Relaxed point defects in MgSc2O4 (Fd-3m)

Each is one defect in a periodic cell, named by the atoms that it adds and removes. Nearby atoms may have rearranged, and its site needn't be the most stable one. Unless it was free, the lattice is the bulk crystal's, which may come from another functional.

One O vacancy (Mg12O47Sc24, charge +1, atomic moments summing to 0.4 μB), loosely relaxed in r2SCAN:
83
Lattice="-8.7457 -4.3729 4.3729 -4.3729 4.3729 8.7457 -4.3729 8.7457 -4.3729" pbc="T T T"
Sc -4.377 6.548 -2.182
O -6.495 6.624 -2.11
O -10.868 4.288 -0.084
O -4.449 6.636 -0.075
O -6.483 8.668 -0.077
Sc -2.206 2.19 -0.006
Sc -8.757 4.382 0.005
Sc -6.551 6.556 -0.02
O -4.306 2.109 0.079
O -6.643 4.45 0.076
O -8.686 6.495 0.115
Mg -12.16 5.336 0.961
Mg -7.657 1.087 1.09
Mg -7.654 9.839 1.079
O -4.307 0.068 2.114
O -11.013 2.117 2.108
O -2.259 2.107 2.113
O -8.684 4.483 2.121
O -6.617 6.491 2.121
Sc -10.925 0.002 2.196
Sc -2.205 -0.006 2.185
Sc -4.366 2.178 2.192
Sc -6.548 4.35 2.173
Sc -8.634 6.581 2.213
O -8.817 -0.075 2.266
O -6.493 2.255 2.258
O -13.206 4.288 2.254
O -4.453 4.294 2.256
O -8.829 8.665 2.263
Mg -5.47 -1.097 3.29
Mg -9.843 3.289 3.278
Mg -5.445 7.66 3.288
O -8.833 -2.118 4.288
O -10.855 -0.074 4.304
O -4.461 2.256 4.3
O -6.494 4.293 4.289
O -8.827 6.633 4.295
O -10.858 8.665 4.292
Sc -8.741 -0.008 4.381
O -8.679 2.108 4.442
Sc -6.576 2.191 4.35
Sc -13.116 4.382 4.364
Sc -4.377 4.369 4.371
O -11 4.483 4.438
O -13.007 6.495 4.436
Sc -8.737 8.751 4.384
O -6.635 8.814 4.446
O -8.676 10.86 4.445
O -6.626 0.059 4.484
Sc -10.908 6.581 4.488
Mg -12.031 1.088 5.464
Mg -7.65 5.455 5.472
Mg -12.042 9.839 5.468
O -8.637 0.06 6.495
O -6.632 2.13 6.489
Sc -8.771 2.191 6.545
O -13.046 4.45 6.478
O -4.301 4.447 6.488
O -11.001 6.492 6.505
O -8.676 8.814 6.486
Sc -6.54 0.113 6.581
O -10.863 2.255 6.628
O -8.832 4.293 6.628
Sc -10.949 4.351 6.574
O -15.232 6.624 6.626
Sc -13.142 6.556 6.571
O -6.492 6.635 6.629
O -13.198 8.668 6.638
Mg -9.831 -1.097 7.651
Mg -5.469 3.292 7.652
Mg -9.833 7.66 7.676
O -8.82 2.256 8.66
O -10.865 4.293 8.668
Sc -8.751 4.369 8.745
Sc -15.303 6.547 8.744
O -13.196 6.636 8.673
O -11.007 0.067 8.814
O -13.041 2.109 8.815
Sc -10.928 2.178 8.756
O -6.633 4.448 8.82
Sc -10.936 -0.006 10.916
O -11.008 2.107 10.862
Sc -13.127 2.189 10.915

One Mg vacancy (Mg11O48Sc24, charge -1, atomic moments summing to 0.9 μB), loosely relaxed in r2SCAN:
83
Lattice="-8.7457 -4.3729 4.3729 -4.3729 4.3729 8.7457 -4.3729 8.7457 -4.3729" pbc="T T T"
Sc -4.378 6.545 -2.183
O -6.51 6.609 -2.108
O -10.744 4.18 -0.196
O -6.505 8.668 -0.054
Sc -2.174 2.189 -0.003
Sc -8.74 4.369 -0.003
Sc -6.562 6.556 0.005
O -4.449 6.615 -0.049
O -4.32 2.105 0.079
O -6.611 4.448 0.076
O -8.663 6.483 0.07
Mg -7.641 1.089 1.095
Mg -7.666 9.846 1.086
O -4.334 0.065 2.12
O -11.01 2.099 2.109
O -2.278 2.105 2.117
O -8.66 4.444 2.108
O -6.617 6.487 2.112
O -8.821 -0.054 2.234
Sc -2.205 -0.007 2.191
Sc -4.382 2.179 2.184
Sc -6.559 4.375 2.187
Sc -8.769 6.564 2.19
O -6.491 2.264 2.263
O -4.447 4.293 2.256
O -8.799 8.695 2.263
O -13.311 4.184 2.371
O -10.757 6.747 2.363
Mg -5.499 -1.121 3.304
Mg -9.865 3.304 3.253
Mg -5.464 7.647 3.285
O -8.928 -1.998 4.19
O -10.884 -0.053 4.297
O -4.456 2.262 4.295
O -6.481 4.305 4.294
O -8.801 6.623 4.318
O -10.855 8.695 4.319
Sc -8.751 -0.002 4.367
O -6.633 0.092 4.441
O -8.681 2.149 4.437
Sc -6.573 2.191 4.382
Sc -13.122 4.37 4.378
Sc -4.366 4.373 4.365
Sc -10.93 6.563 4.351
Sc -8.746 8.734 4.372
O -6.634 8.798 4.449
O -8.669 10.849 4.45
O -11.01 4.443 4.458
O -13.049 6.484 4.457
Mg -12.023 1.09 5.477
Mg -7.652 5.455 5.466
Mg -12.033 9.844 5.453
O -8.676 0.093 6.485
O -6.628 2.148 6.491
Sc -8.737 2.192 6.546
O -13.042 4.448 6.506
O -4.293 4.437 6.469
O -11.006 6.487 6.502
O -8.67 8.8 6.484
Sc -6.559 -0.002 6.559
O -10.856 2.265 6.627
O -8.824 4.305 6.638
Sc -10.93 4.375 6.56
O -15.226 6.609 6.609
Sc -13.113 6.557 6.558
O -6.504 6.62 6.613
O -13.172 8.667 6.613
Sc -6.558 8.729 6.56
Mg -9.814 -1.12 7.619
Mg -5.443 3.305 7.675
Mg -9.833 7.647 7.654
Sc -10.933 2.179 8.737
O -8.822 2.262 8.663
O -10.862 4.293 8.671
Sc -15.301 6.544 8.739
O -13.167 6.614 8.67
O -10.998 0.065 8.783
O -13.038 2.105 8.798
Sc -8.754 4.373 8.752
O -6.65 4.438 8.826
O -11.001 2.105 10.84
Sc -10.927 -0.006 10.913
Sc -13.12 2.187 10.944

One Sc vacancy (Mg12O48Sc23, charge -3), relaxed in r2SCAN:
83
Lattice="-8.7457 -4.3729 4.3729 -4.3729 4.3729 8.7457 -4.3729 8.7457 -4.3729" pbc="T T T"
Sc -4.423 6.443 -2.3
Sc -6.528 8.744 -2.193
O -6.531 6.642 -2.117
O -10.859 4.323 -0.085
O -4.462 6.65 -0.073
O -6.471 8.673 -0.1
Sc -2.186 2.209 0
Sc -8.788 4.373 0.043
Sc -6.559 6.556 -0.001
O -4.306 2.101 0.09
O -6.644 4.441 0.098
O -8.656 6.468 0.072
Mg -7.71 1.087 1.08
Mg -11.996 5.464 1.119
Mg -7.636 9.833 1.058
O -8.831 8.662 2.025
O -4.301 0.077 2.127
O -11.027 2.088 2.087
O -2.256 2.124 2.121
O -8.661 4.423 2.114
O -6.583 6.475 2.115
O -6.489 2.246 2.25
Sc -4.372 2.187 2.185
O -4.44 4.298 2.243
Sc -6.586 4.371 2.191
O -8.808 -0.094 2.278
O -13.199 4.321 2.256
O -10.833 6.659 2.281
Sc -8.691 6.674 2.298
Sc -10.818 8.796 2.298
Mg -5.452 -1.088 3.336
Mg -9.865 3.281 3.251
Mg -5.431 7.656 3.264
O -8.813 -2.13 4.301
O -10.838 -0.094 4.306
O -4.437 2.269 4.28
O -6.459 4.283 4.301
Sc -13.072 4.372 4.327
O -8.826 6.411 4.287
O -11.088 8.664 4.284
Sc -8.744 -0.001 4.372
O -6.65 0.092 4.435
O -8.675 2.129 4.44
Sc -6.557 2.163 4.372
Sc -4.36 4.371 4.359
Sc -10.817 6.675 4.424
O -11.002 4.423 4.455
O -13.043 6.467 4.461
O -6.4 8.827 4.459
O -8.659 11.079 4.456
Mg -12.035 1.088 5.404
Mg -7.65 5.433 5.464
Mg -12.057 9.834 5.48
Sc -6.672 8.697 6.445
O -8.681 0.092 6.465
O -6.638 2.166 6.476
O -13.018 4.442 6.471
Sc -10.924 4.372 6.528
O -4.301 4.461 6.458
O -11 6.475 6.531
O -10.865 2.246 6.628
Sc -8.743 2.161 6.559
O -15.234 6.642 6.584
Sc -13.117 6.558 6.557
O -6.475 6.58 6.641
Sc -15.309 8.745 6.586
O -13.215 8.674 6.645
O -8.814 4.283 6.657
O -8.658 8.828 6.718
Mg -9.778 -1.089 7.663
Mg -5.463 3.313 7.652
Mg -9.852 7.655 7.684
Sc -10.929 2.185 8.745
O -8.834 2.271 8.679
O -10.871 4.296 8.675
Sc -15.414 6.442 8.691
O -13.189 6.65 8.655
O -10.99 0.075 8.812
O -13.024 2.1 8.808
Sc -8.755 4.372 8.756
O -6.656 4.462 8.815
O -10.995 2.125 10.86
Sc -13.116 2.209 10.928

One Sc vacancy (Mg12O48Sc23, charge -2, atomic moments summing to 0.8 μB), loosely relaxed in r2SCAN:
83
Lattice="-8.7457 -4.3729 4.3729 -4.3729 4.3729 8.7457 -4.3729 8.7457 -4.3729" pbc="T T T"
Sc -4.421 6.431 -2.254
Sc -6.532 8.743 -2.195
O -6.522 6.637 -2.114
O -10.875 4.296 -0.075
O -4.456 6.646 -0.077
O -6.46 8.673 -0.102
Sc -2.185 2.202 0.007
Sc -8.791 4.373 0.045
Sc -6.559 6.558 -0.001
O -4.305 2.1 0.09
O -6.654 4.443 0.099
O -8.662 6.472 0.074
Mg -7.624 9.845 1.046
Mg -7.701 1.083 1.084
Mg -11.994 5.472 1.12
O -8.825 8.676 2.03
O -4.298 0.073 2.126
O -11.036 2.079 2.08
O -2.252 2.121 2.124
O -8.671 4.447 2.13
O -6.593 6.48 2.113
O -6.491 2.25 2.247
Sc -4.372 2.187 2.185
O -13.19 4.297 2.24
O -4.443 4.3 2.244
Sc -6.582 4.373 2.193
O -8.816 -0.094 2.274
O -10.826 6.666 2.289
Sc -8.695 6.686 2.252
Sc -10.835 8.803 2.279
Mg -9.867 3.272 3.249
Mg -5.456 -1.085 3.327
Mg -5.419 7.644 3.252
O -8.812 -2.128 4.303
O -10.841 -0.093 4.3
O -4.437 2.271 4.28
O -6.463 4.288 4.302
Sc -13.07 4.373 4.324
O -8.813 6.439 4.3
O -11.083 8.677 4.29
Sc -8.744 0 4.372
O -6.647 0.091 4.442
O -8.676 2.127 4.439
Sc -6.557 2.169 4.364
O -10.985 4.448 4.445
Sc -4.358 4.371 4.358
Sc -10.861 6.687 4.421
O -8.674 11.05 4.443
O -13.04 6.472 4.454
O -6.405 8.812 4.452
Mg -12.031 1.084 5.414
Mg -7.627 5.424 5.488
Mg -12.068 9.845 5.491
O -8.673 0.091 6.469
O -6.644 2.163 6.471
O -13.017 4.443 6.461
Sc -10.922 4.375 6.533
O -4.302 4.456 6.463
O -11.002 6.481 6.522
Sc -6.654 8.688 6.463
Sc -8.751 2.169 6.558
O -10.868 2.251 6.625
O -15.231 6.636 6.594
Sc -13.117 6.559 6.558
O -6.47 6.582 6.645
Sc -15.311 8.743 6.582
O -8.812 4.288 6.652
O -13.217 8.674 6.655
O -8.663 8.814 6.713
Mg -5.487 3.321 7.628
Mg -9.787 -1.085 7.659
Mg -9.863 7.645 7.697
Sc -10.929 2.186 8.744
O -8.835 2.272 8.678
O -10.871 4.3 8.671
Sc -15.371 6.43 8.695
O -13.193 6.646 8.661
O -10.99 0.073 8.816
O -13.025 2.099 8.809
Sc -8.757 4.372 8.757
O -6.652 4.457 8.814
O -10.992 2.121 10.863
Sc -13.108 2.201 10.929

One interstitial Sc atom (Mg12O48Sc25, charge +3), loosely relaxed in r2SCAN:
85
Lattice="-8.7457 -4.3729 4.3729 -4.3729 4.3729 8.7457 -4.3729 8.7457 -4.3729" pbc="T T T"
Sc -4.406 6.565 -2.254
O -6.502 6.64 -2.202
O -4.439 6.603 -0.178
O -10.864 4.269 -0.104
Sc -6.56 6.508 -0.124
O -6.427 8.593 -0.103
Sc -2.251 2.242 0.019
Sc -8.751 4.367 -0.021
O -6.65 4.444 0.047
O -8.677 6.472 0.044
O -4.359 2.152 0.075
Mg -7.684 1.093 1.077
Mg -12.033 5.461 1.054
Mg -6.672 8.833 1.804
O -4.369 0.123 2.122
O -11.029 2.095 2.064
O -2.329 2.154 2.124
Sc -6.573 4.428 2.15
O -8.685 4.467 2.088
Sc -8.79 6.525 2.135
O -6.639 6.681 2.071
O -8.842 -0.113 2.243
Sc -2.261 0.05 2.236
Sc -4.426 2.218 2.165
O -6.549 2.325 2.221
O -13.222 4.288 2.174
O -4.481 4.362 2.234
O -10.867 6.635 2.221
O -8.74 8.74 2.216
Mg -9.868 3.281 3.25
Mg -5.48 -1.06 3.307
Mg -5.345 7.518 3.455
O -6.519 4.362 4.249
O -8.697 10.846 4.244
O -8.862 -2.122 4.309
O -10.882 -0.048 4.251
Sc -6.691 2.237 4.269
O -4.563 2.34 4.287
Sc -13.085 4.342 4.255
Sc -4.393 4.435 4.292
Sc -10.946 6.534 4.35
O -8.842 6.623 4.253
O -10.869 8.65 4.258
O -6.64 8.794 4.328
Sc -8.786 0.005 4.368
O -6.683 0.116 4.44
O -11.018 4.425 4.437
O -13.046 6.459 4.417
Sc -8.784 8.682 4.403
O -8.729 2.128 4.452
Mg -12.034 1.111 5.413
Mg -12.046 9.819 5.426
Mg -7.696 5.469 5.458
Sc -4.26 2.031 6.226
O -13.246 4.414 6.447
O -8.691 8.816 6.437
Sc -6.647 -0.051 6.531
O -8.688 0.094 6.489
O -6.449 2.125 6.471
O -4.322 4.205 6.491
Sc -10.975 4.341 6.549
O -11.043 6.455 6.462
Sc -13.096 6.559 6.513
Sc -6.579 8.721 6.532
O -10.875 2.25 6.645
Sc -8.79 2.206 6.564
O -8.867 4.296 6.63
O -15.327 6.511 6.59
O -6.487 6.611 6.624
O -13.211 8.638 6.599
Mg -9.871 7.649 7.625
Mg -9.876 -1.11 7.665
Mg -5.662 3.44 7.883
O -13.209 6.623 8.628
O -8.809 2.282 8.654
O -10.933 4.283 8.651
O -11.023 0.069 8.832
Sc -10.9 2.172 8.779
Sc -8.836 4.422 8.76
Sc -15.268 6.556 8.775
O -12.994 2.07 8.917
O -6.765 4.547 8.894
Sc -10.899 0.034 10.92
O -11.014 2.08 10.897
Sc -13.124 2.175 10.993

One interstitial Sc atom (Mg12O48Sc25, charge +2, atomic moments summing to 0.8 μB), loosely relaxed in r2SCAN:
85
Lattice="-8.7457 -4.3729 4.3729 -4.3729 4.3729 8.7457 -4.3729 8.7457 -4.3729" pbc="T T T"
Sc -4.401 6.563 -2.26
O -6.499 6.643 -2.199
O -4.436 6.599 -0.182
O -10.874 4.269 -0.1
Sc -6.559 6.503 -0.121
O -6.424 8.589 -0.106
Sc -2.254 2.243 0.019
Sc -8.761 4.368 -0.033
O -6.651 4.444 0.048
O -8.676 6.476 0.044
O -4.364 2.155 0.074
Mg -7.682 1.09 1.084
Mg -12.037 5.461 1.06
Mg -6.685 8.839 1.798
O -4.368 0.123 2.123
O -11.027 2.095 2.066
O -2.329 2.154 2.124
O -8.689 4.461 2.079
Sc -8.801 6.541 2.14
O -6.626 6.672 2.066
O -8.836 -0.113 2.248
Sc -2.263 0.053 2.233
Sc -4.431 2.222 2.165
O -6.551 2.323 2.225
O -13.225 4.286 2.176
Sc -6.583 4.437 2.152
O -4.48 4.364 2.234
O -10.885 6.624 2.226
O -8.722 8.705 2.226
Mg -9.866 3.285 3.246
Mg -5.48 -1.066 3.3
Mg -5.339 7.518 3.445
O -6.528 4.371 4.247
O -8.7 10.85 4.237
O -8.865 -2.125 4.314
O -10.882 -0.049 4.252
Sc -6.692 2.244 4.279
O -4.571 2.343 4.277
Sc -13.08 4.342 4.259
Sc -4.395 4.431 4.296
Sc -10.953 6.544 4.341
O -8.841 6.615 4.261
O -10.866 8.663 4.264
O -6.63 8.785 4.333
Sc -8.777 0.002 4.374
O -6.673 0.114 4.434
O -11.016 4.424 4.435
O -13.054 6.457 4.416
Sc -8.781 8.676 4.397
O -8.735 2.128 4.45
Mg -12.029 1.112 5.417
Mg -12.047 9.824 5.43
Mg -7.699 5.466 5.464
Sc -4.263 2.04 6.238
O -13.237 4.402 6.441
O -8.688 8.814 6.437
Sc -6.607 -0.019 6.53
O -8.691 0.079 6.483
O -6.497 2.155 6.472
Sc -10.978 4.343 6.547
O -4.348 4.256 6.495
O -11.038 6.457 6.456
Sc -13.111 6.569 6.516
Sc -6.563 8.716 6.532
O -10.88 2.249 6.649
Sc -8.772 2.193 6.566
O -8.87 4.302 6.637
O -15.29 6.491 6.604
O -6.5 6.613 6.631
O -13.196 8.654 6.602
Mg -9.878 7.65 7.62
Mg -9.869 -1.108 7.657
Mg -5.676 3.444 7.855
O -13.201 6.62 8.636
O -8.805 2.286 8.658
O -10.931 4.285 8.653
O -11.021 0.062 8.825
Sc -10.898 2.168 8.787
Sc -8.835 4.423 8.758
Sc -15.264 6.554 8.771
O -12.995 2.073 8.915
O -6.762 4.546 8.893
Sc -10.923 -0.007 10.915
O -11 2.083 10.892
Sc -13.116 2.141 10.995

O in place of one Mg atom (Mg11O49Sc24, charge +2), loosely relaxed in r2SCAN:
84
Lattice="-8.7457 -4.3729 4.3729 -4.3729 4.3729 8.7457 -4.3729 8.7457 -4.3729" pbc="T T T"
Sc -4.424 6.334 -2.172
O -6.479 6.659 -2.117
O -4.46 6.686 -0.117
O -6.476 8.683 -0.095
Sc -2.216 2.185 0.017
O -10.806 4.255 -0.041
Sc -8.656 4.366 0.001
Sc -6.569 6.568 0.003
O -4.353 2.09 0.102
O -6.61 4.466 0.073
O -8.671 6.476 0.079
O -11.858 5.114 0.584
Mg -7.68 1.093 1.109
Mg -7.704 9.85 1.091
O -11.645 5.277 1.942
O -4.399 0.051 2.145
O -2.296 2.044 2.147
O -11.1 2.114 2.108
O -8.682 4.456 2.1
O -6.631 6.498 2.106
O -8.875 -0.05 2.225
Sc -2.445 -0.025 2.217
Sc -4.425 2.221 2.191
Sc -6.563 4.367 2.216
O -10.879 6.522 2.246
Sc -8.686 6.542 2.192
O -8.887 8.633 2.241
O -6.522 2.276 2.261
O -4.471 4.306 2.27
Mg -5.568 -1.138 3.332
Mg -9.9 3.294 3.267
Mg -5.486 7.612 3.339
O -9.004 -1.96 4.206
O -10.959 -0.045 4.284
O -4.492 2.256 4.303
O -6.518 4.303 4.301
O -8.862 6.62 4.287
O -10.896 8.637 4.28
Sc -8.787 8.714 4.323
Sc -8.823 0.017 4.361
Sc -6.616 2.187 4.37
Sc -4.418 4.368 4.398
O -6.685 8.787 4.438
O -6.692 0.08 4.463
O -8.722 2.156 4.451
O -11.077 4.45 4.48
O -13.067 6.442 4.457
Sc -10.952 6.555 4.479
O -8.701 10.844 4.489
Sc -13.162 4.365 4.581
Mg -12.061 9.842 5.441
Mg -12.053 1.105 5.479
Mg -7.69 5.45 5.468
O -8.714 0.077 6.495
Sc -6.636 0.059 6.54
O -6.669 2.104 6.505
O -13.091 4.44 6.544
O -4.3 4.421 6.513
O -11.043 6.484 6.52
O -8.737 8.753 6.472
Sc -8.801 2.182 6.555
O -10.904 2.274 6.646
O -8.861 4.305 6.646
Sc -10.94 4.362 6.605
Sc -13.154 6.589 6.593
O -6.552 6.612 6.619
O -13.209 8.667 6.645
Sc -6.569 8.682 6.569
O -15.255 6.619 6.655
Mg -9.861 -1.128 7.635
Mg -5.491 3.289 7.689
Mg -9.857 7.603 7.692
O -8.856 2.263 8.676
O -10.894 4.298 8.686
Sc -8.791 4.372 8.729
O -13.229 6.645 8.681
O -11.028 0.053 8.814
O -13.069 2.092 8.832
Sc -10.972 2.187 8.762
Sc -15.331 6.457 8.761
O -6.664 4.418 8.893
Sc -10.955 -0.018 10.852
O -11.037 2.068 10.874
Sc -13.155 2.174 10.973

O in place of one Mg atom (Mg11O49Sc24, charge -4), loosely relaxed in r2SCAN:
84
Lattice="-8.7457 -4.3729 4.3729 -4.3729 4.3729 8.7457 -4.3729 8.7457 -4.3729" pbc="T T T"
Sc -6.464 8.77 -2.19
O -6.529 6.661 -2.144
Sc -4.198 6.564 -1.991
O -10.819 4.182 -0.289
Sc -2.169 2.225 -0.055
Sc -6.777 6.648 -0.083
O -6.53 8.709 -0.094
O -4.317 2.144 0.045
Sc -8.845 4.348 -0.01
O -6.762 4.417 0.036
O -8.861 6.479 0.074
O -4.921 6.396 0.158
Mg -7.659 1.153 1.036
Mg -7.674 9.856 1.02
O -10.773 1.996 1.812
O -4.321 0.102 2.111
Sc -4.368 2.222 2.143
O -2.265 2.153 2.069
O -8.704 4.449 2.099
Sc -6.552 4.459 2.085
O -6.764 6.515 2.134
O -8.755 -0.062 2.19
O -6.49 2.307 2.216
O -4.439 4.324 2.204
Sc -8.848 6.556 2.208
O -8.823 8.749 2.227
O -13.277 4.188 2.375
O -10.823 6.837 2.362
Mg -5.481 7.637 3.176
Mg -5.544 -1.074 3.258
Mg -9.949 3.295 3.259
O -11.636 2.657 3.899
O -8.914 -1.978 4.151
O -10.846 -0.064 4.225
O -4.455 2.303 4.248
O -6.483 4.355 4.237
Sc -8.752 0.022 4.329
Sc -6.576 2.26 4.322
Sc -4.367 4.417 4.29
O -8.81 6.725 4.317
O -10.855 8.828 4.289
O -6.645 8.769 4.33
O -6.634 0.153 4.403
O -8.652 2.175 4.416
Sc -12.929 4.179 4.366
O -13.043 6.484 4.413
Sc -10.973 6.702 4.364
Sc -8.756 8.809 4.366
O -8.669 10.883 4.45
O -10.783 4.748 4.567
Mg -11.974 1.276 5.279
Mg -7.664 5.512 5.403
Mg -12.031 9.9 5.457
O -8.681 0.143 6.449
O -6.617 2.213 6.446
O -4.297 4.455 6.405
Sc -6.544 0.061 6.528
Sc -8.735 2.245 6.518
O -12.982 4.439 6.483
O -15.228 6.627 6.476
Sc -13.132 6.558 6.488
O -11.015 6.598 6.526
O -13.191 8.693 6.549
O -8.618 8.821 6.486
O -10.813 2.345 6.626
O -8.758 4.357 6.648
Sc -10.855 4.504 6.559
O -6.472 6.619 6.558
Mg -9.793 -1.108 7.589
Mg -5.417 3.331 7.67
Mg -9.849 7.746 7.666
O -8.813 2.298 8.645
Sc -15.345 6.553 8.609
O -13.178 6.609 8.568
O -10.999 0.108 8.712
O -13.038 2.14 8.746
Sc -10.935 2.231 8.682
O -10.825 4.344 8.684
Sc -8.717 4.394 8.767
O -6.626 4.475 8.796
O -11.001 2.132 10.786
Sc -15.236 4.377 10.806
Sc -10.911 0.006 10.858
Sc -13.106 2.186 10.917

O in place of one Mg atom (Mg11O49Sc24, charge +3, atomic moments summing to 0.8 μB), loosely relaxed in r2SCAN:
84
Lattice="-8.7457 -4.3729 4.3729 -4.3729 4.3729 8.7457 -4.3729 8.7457 -4.3729" pbc="T T T"
Sc -4.42 6.325 -2.166
O -6.473 6.657 -2.114
O -4.452 6.677 -0.113
O -6.468 8.68 -0.098
Sc -2.295 2.159 0.014
O -10.873 4.317 -0.038
Sc -8.675 4.381 0.006
Sc -6.568 6.563 0.01
O -4.351 2.086 0.1
O -6.63 4.46 0.071
O -8.671 6.485 0.078
O -11.94 5.092 0.606
Mg -7.68 1.098 1.105
Mg -7.693 9.838 1.098
O -11.681 5.288 1.958
O -4.399 0.046 2.148
O -2.293 2.042 2.122
O -11.09 2.099 2.123
O -8.686 4.456 2.103
O -6.635 6.494 2.107
O -8.864 -0.07 2.247
Sc -2.443 -0.033 2.223
Sc -4.434 2.206 2.206
Sc -6.57 4.363 2.209
O -10.904 6.515 2.23
Sc -8.688 6.539 2.192
O -8.887 8.631 2.248
O -6.521 2.269 2.27
O -4.467 4.292 2.254
Mg -5.569 -1.138 3.329
Mg -9.902 3.309 3.264
Mg -5.494 7.621 3.32
O -8.953 -1.983 4.221
O -10.896 -0.097 4.297
O -4.478 2.251 4.306
O -6.502 4.308 4.301
O -8.862 6.619 4.291
O -10.896 8.638 4.283
Sc -8.789 8.712 4.331
Sc -8.793 0.115 4.356
Sc -6.584 2.208 4.382
Sc -4.401 4.355 4.368
O -6.697 0.087 4.462
O -8.709 2.166 4.451
O -11.071 4.453 4.48
O -13.071 6.447 4.461
Sc -10.957 6.555 4.484
O -6.677 8.791 4.451
O -8.706 10.846 4.494
Sc -13.154 4.367 4.585
Mg -12.039 1.096 5.48
Mg -7.686 5.446 5.467
Mg -12.058 9.834 5.456
O -8.708 0.086 6.472
O -6.658 2.105 6.507
O -13.089 4.443 6.548
O -4.309 4.444 6.498
O -11.05 6.483 6.524
O -8.719 8.74 6.489
Sc -6.627 0.06 6.551
Sc -8.782 2.199 6.573
O -10.887 2.269 6.637
Sc -10.939 4.364 6.6
Sc -13.159 6.585 6.6
O -6.522 6.606 6.642
Sc -6.565 8.686 6.563
O -8.853 4.309 6.658
O -15.266 6.627 6.666
O -13.225 8.67 6.654
Mg -9.853 -1.131 7.622
Mg -5.487 3.293 7.685
Mg -9.875 7.606 7.692
Sc -10.956 2.173 8.737
O -8.849 2.256 8.682
O -10.899 4.288 8.687
Sc -8.809 4.35 8.744
O -13.249 6.658 8.694
O -11.021 0.048 8.803
O -13.066 2.091 8.807
Sc -15.344 6.467 8.766
O -6.664 4.431 8.887
Sc -10.955 -0.019 10.838
O -11.057 2.077 10.862
Sc -13.148 2.175 10.867

O in place of one Mg atom (Mg11O49Sc24, charge +1, atomic moments summing to 0.9 μB), loosely relaxed in r2SCAN:
84
Lattice="-8.7457 -4.3729 4.3729 -4.3729 4.3729 8.7457 -4.3729 8.7457 -4.3729" pbc="T T T"
Sc -4.375 6.396 -2.176
O -6.451 6.673 -2.111
O -4.45 6.685 -0.108
O -6.443 8.698 -0.114
Sc -2.182 2.205 0.008
Sc -8.657 4.388 0.034
Sc -6.57 6.596 0.015
O -4.321 2.111 0.093
O -6.642 4.466 0.065
O -8.675 6.474 0.057
O -11.145 4.271 0.24
O -12.388 4.742 0.703
Mg -7.662 1.117 1.109
Mg -7.661 9.866 1.088
O -12.799 4.297 1.917
O -4.314 0.069 2.133
O -11.028 2.054 2.107
O -2.262 2.081 2.129
O -8.68 4.449 2.098
O -6.625 6.505 2.092
O -8.845 -0.045 2.224
Sc -2.309 0.006 2.176
Sc -4.394 2.22 2.188
Sc -6.566 4.403 2.222
Sc -8.796 6.575 2.184
O -6.491 2.294 2.258
O -4.456 4.32 2.265
O -10.786 6.724 2.34
O -8.805 8.696 2.252
Mg -5.526 -1.105 3.314
Mg -9.876 3.285 3.261
Mg -5.472 7.619 3.296
O -8.943 -1.957 4.2
O -10.917 -0.042 4.294
O -4.452 2.281 4.298
O -6.487 4.321 4.298
Sc -10.953 6.563 4.328
O -8.829 6.622 4.305
O -10.886 8.692 4.329
Sc -8.796 8.707 4.344
Sc -8.775 0.031 4.364
O -6.655 0.109 4.441
Sc -6.578 2.196 4.387
Sc -4.395 4.389 4.382
O -6.655 8.769 4.444
O -8.689 2.162 4.451
Sc -13.116 4.38 4.517
O -11.048 4.441 4.456
O -13.079 6.463 4.459
O -8.666 10.824 4.472
Mg -12.028 1.12 5.477
Mg -7.67 5.466 5.465
Mg -12.044 9.865 5.476
Sc -6.585 -0.014 6.548
O -8.694 0.108 6.486
O -6.647 2.138 6.489
O -4.29 4.438 6.508
O -13.068 4.468 6.511
O -11.041 6.5 6.503
O -8.698 8.774 6.486
Sc -8.75 2.194 6.562
O -10.878 2.291 6.648
O -8.835 4.32 6.648
Sc -10.907 4.4 6.574
Sc -13.114 6.611 6.57
O -6.516 6.614 6.625
Sc -6.559 8.692 6.579
O -15.241 6.661 6.674
O -13.249 8.703 6.693
Mg -9.823 -1.103 7.62
Mg -5.475 3.269 7.666
Mg -9.85 7.618 7.666
Sc -10.947 2.215 8.748
O -8.837 2.28 8.688
O -10.871 4.32 8.68
Sc -8.758 4.388 8.736
O -13.239 6.682 8.685
O -11.003 0.067 8.83
O -13.045 2.111 8.818
Sc -15.308 6.395 8.75
O -6.631 4.44 8.855
Sc -10.969 0.002 10.849
O -11.013 2.082 10.875
Sc -13.131 2.201 10.957
